Relaxed surfaces of Fe13Ag3 (P4/mmm)

Miller indices refer to the conventional cell with roughly a = 5.9 Å, c = 5.9 Å. A slab's termination, or an adsorbate's site, needn't be the most stable one. Unless it was free, the lattice is the bulk crystal's, which may come from another functional.

A (110) slab (9 Ag and 39 Fe atoms, net moment 110.7 μB), relaxed in r2SCAN with the first 16 atoms held:
48
Lattice="6.06 0 0 0 8.2653 0 0 0 24.7935" pbc="T T F"
Fe 1.458 4.133 11.333
Fe 4.602 4.133 11.333
Fe 0 2.066 11.394
Fe 3.03 2.066 11.394
Fe 0 6.199 11.394
Fe 3.03 6.199 11.394
Fe 1.458 0 11.456
Fe 4.602 0 11.456
Fe 0 0 13.461
Ag 3.03 0 13.461
Fe 1.458 2.005 13.461
Fe 4.602 2.005 13.461
Ag 0 4.133 13.461
Ag 3.03 4.133 13.461
Fe 1.458 6.261 13.461
Fe 4.602 6.261 13.461
Fe 1.576 0 7.128
Fe 4.484 0 7.128
Fe 1.33 4.133 7.257
Fe 4.73 4.133 7.257
Fe 0 2.014 7.401
Fe 3.03 2.073 7.405
Fe 3.03 6.193 7.405
Fe 0 6.251 7.401
Ag 3.03 4.133 9.249
Ag 0 0 9.278
Fe 0 4.133 9.299
Ag 3.03 0 9.36
Fe 1.461 2.119 9.36
Fe 4.599 2.119 9.36
Fe 1.461 6.146 9.36
Fe 4.599 6.146 9.36
Fe 3.03 2.025 15.446
Fe 0 2.101 15.426
Fe 0 6.164 15.426
Fe 3.03 6.24 15.446
Fe 1.41 0 15.64
Fe 4.65 0 15.64
Fe 1.571 4.133 15.689
Fe 4.489 4.133 15.689
Fe 1.453 2.125 17.288
Fe 4.607 2.125 17.288
Fe 1.453 6.14 17.288
Fe 4.607 6.14 17.288
Fe 0 4.133 17.569
Ag 3.03 0 17.796
Ag 0 0 18.037
Ag 3.03 4.133 18.028

A (110) slab (9 Ag and 39 Fe atoms, net moment 110.7 μB), relaxed in r2SCAN with the first 24 atoms held:
48
Lattice="6.06 0 0 0 8.2653 0 0 0 24.7935" pbc="T T F"
Fe 1.576 0 5.878
Fe 4.484 0 5.878
Fe 1.33 4.133 6.007
Fe 4.73 4.133 6.007
Fe 0 2.014 6.151
Fe 3.03 2.073 6.155
Fe 3.03 6.193 6.155
Fe 0 6.251 6.151
Ag 0 0 8.028
Fe 0 4.133 8.049
Ag 3.03 4.133 7.999
Ag 3.03 0 8.11
Fe 1.461 2.119 8.11
Fe 4.599 2.119 8.11
Fe 1.461 6.146 8.11
Fe 4.599 6.146 8.11
Fe 0 2.066 10.144
Fe 3.03 2.066 10.144
Fe 1.458 4.133 10.083
Fe 4.602 4.133 10.083
Fe 0 6.199 10.144
Fe 3.03 6.199 10.144
Fe 1.458 0 10.206
Fe 4.602 0 10.206
Fe 1.471 2.003 12.121
Fe 4.589 2.003 12.121
Fe 1.471 6.262 12.121
Fe 4.589 6.262 12.121
Fe 0 0 12.233
Ag 3.03 4.133 12.198
Ag 3.03 0 12.326
Ag 0 4.133 12.277
Fe 0 2.104 14.134
Fe 0 6.161 14.134
Fe 3.03 2.036 14.183
Fe 3.03 6.229 14.183
Fe 1.374 0 14.418
Fe 4.686 0 14.418
Fe 1.586 4.133 14.437
Fe 4.474 4.133 14.437
Fe 1.432 2.115 16.014
Fe 4.628 2.115 16.014
Fe 1.432 6.151 16.014
Fe 4.628 6.151 16.014
Fe 0 4.133 16.304
Ag 3.03 0 16.538
Ag 0 0 16.843
Ag 3.03 4.133 16.755

A (110) slab with O added as an adsorbate (9 Ag, 39 Fe and 1 O atoms, net moment 111.5 μB), relaxed in r2SCAN with the first 24 atoms held:
49
Lattice="6.06 0 0 0 8.2653 0 0 0 24.7935" pbc="T T F"
Ag 0 0 5.506
Ag 3.03 4.133 5.516
Ag 3.03 0 5.747
Fe 0 4.133 5.974
Fe 1.453 2.125 6.255
Fe 4.607 2.125 6.255
Fe 1.453 6.14 6.255
Fe 4.607 6.14 6.255
Fe 1.41 0 7.903
Fe 4.65 0 7.903
Fe 1.571 4.133 7.855
Fe 4.489 4.133 7.855
Fe 3.03 2.025 8.097
Fe 0 2.101 8.117
Fe 0 6.164 8.117
Fe 3.03 6.24 8.097
Fe 0 0 10.083
Ag 3.03 0 10.083
Fe 1.458 2.005 10.083
Fe 4.602 2.005 10.083
Ag 0 4.133 10.083
Ag 3.03 4.133 10.083
Fe 1.458 6.261 10.083
Fe 4.602 6.261 10.083
Fe 1.427 0.001 12.074
Fe 4.633 0.001 12.074
Fe 0 2.084 12.145
Fe 3.03 2.077 12.143
Fe 0 6.186 12.145
Fe 3.03 6.192 12.145
Fe 1.48 4.134 12.22
Fe 4.58 4.134 12.22
Ag 3.03 0.001 14.146
Fe 1.449 2.128 14.196
Fe 4.611 2.128 14.196
Fe 0 4.135 14.246
Fe 1.446 6.143 14.197
Fe 4.614 6.143 14.197
Ag 0 0.005 14.259
Ag 3.03 4.137 14.282
Fe 3.03 2.158 16.122
Fe 3.03 6.116 16.123
Fe 0 1.985 16.226
Fe 0 6.294 16.23
Fe 1.32 4.138 16.276
Fe 4.74 4.138 16.276
Fe 1.772 0.005 16.448
Fe 4.288 0.005 16.448
O 0 0.007 17.109

A (110) slab with O added as an adsorbate (9 Ag, 39 Fe and 1 O atoms, net moment 111.4 μB), relaxed in r2SCAN with the first 24 atoms held:
49
Lattice="6.06 0 0 0 8.2653 0 0 0 24.7935" pbc="T T F"
Ag 0 0 5.506
Ag 3.03 4.133 5.516
Ag 3.03 0 5.747
Fe 0 4.133 5.974
Fe 1.453 2.125 6.255
Fe 4.607 2.125 6.255
Fe 1.453 6.14 6.255
Fe 4.607 6.14 6.255
Fe 1.41 0 7.903
Fe 4.65 0 7.903
Fe 1.571 4.133 7.855
Fe 4.489 4.133 7.855
Fe 3.03 2.025 8.097
Fe 0 2.101 8.117
Fe 0 6.164 8.117
Fe 3.03 6.24 8.097
Fe 0 0 10.083
Ag 3.03 0 10.083
Fe 1.458 2.005 10.083
Fe 4.602 2.005 10.083
Ag 0 4.133 10.083
Ag 3.03 4.133 10.083
Fe 1.458 6.261 10.083
Fe 4.602 6.261 10.083
Fe 1.427 0.005 12.092
Fe 4.633 0.005 12.092
Fe 0 2.078 12.139
Fe 3.03 2.066 12.133
Fe 0 6.188 12.133
Fe 3.03 6.196 12.134
Fe 1.482 4.137 12.216
Fe 4.578 4.137 12.216
Ag 3.03 0.008 14.19
Fe 1.462 2.129 14.164
Fe 4.598 2.129 14.164
Fe 0 4.141 14.229
Fe 1.46 6.15 14.156
Fe 4.6 6.15 14.156
Ag 0 0.004 14.317
Ag 3.03 4.126 14.294
Fe 0 2.123 16.086
Fe 3.03 6.152 16.079
Fe 0 6.254 16.177
Fe 3.03 2.233 16.26
Fe 1.36 4.194 16.293
Fe 4.7 4.194 16.293
Fe 1.549 8.234 16.48
Fe 4.511 8.234 16.48
O 3.03 0.719 17.393

A (110) slab (9 Ag and 39 Fe atoms, net moment 111.4 μB), relaxed in r2SCAN with the first 24 atoms held:
48
Lattice="6.06 0 0 0 8.2653 0 0 0 24.7935" pbc="T T F"
Ag 0 0 5.506
Ag 3.03 4.133 5.516
Ag 3.03 0 5.747
Fe 0 4.133 5.974
Fe 1.453 2.125 6.255
Fe 4.607 2.125 6.255
Fe 1.453 6.14 6.255
Fe 4.607 6.14 6.255
Fe 1.41 0 7.903
Fe 4.65 0 7.903
Fe 1.571 4.133 7.855
Fe 4.489 4.133 7.855
Fe 3.03 2.025 8.097
Fe 0 2.101 8.117
Fe 0 6.164 8.117
Fe 3.03 6.24 8.097
Fe 0 0 10.083
Ag 3.03 0 10.083
Fe 1.458 2.005 10.083
Fe 4.602 2.005 10.083
Ag 0 4.133 10.083
Ag 3.03 4.133 10.083
Fe 1.458 6.261 10.083
Fe 4.602 6.261 10.083
Fe 1.431 0 12.071
Fe 4.629 0 12.071
Fe 0 2.082 12.139
Fe 3.03 2.071 12.136
Fe 0 6.183 12.139
Fe 3.03 6.194 12.136
Fe 1.492 4.133 12.235
Fe 4.568 4.133 12.235
Ag 3.03 0 14.159
Fe 1.463 2.119 14.176
Fe 4.597 2.119 14.176
Fe 1.463 6.146 14.176
Fe 4.597 6.146 14.176
Ag 0 0 14.261
Fe 0 4.133 14.253
Ag 3.03 4.133 14.346
Fe 0 1.999 16.139
Fe 3.03 2.061 16.146
Fe 3.03 6.205 16.146
Fe 0 6.266 16.139
Fe 1.301 4.133 16.307
Fe 4.759 4.133 16.307
Fe 1.586 0 16.406
Fe 4.474 0 16.406
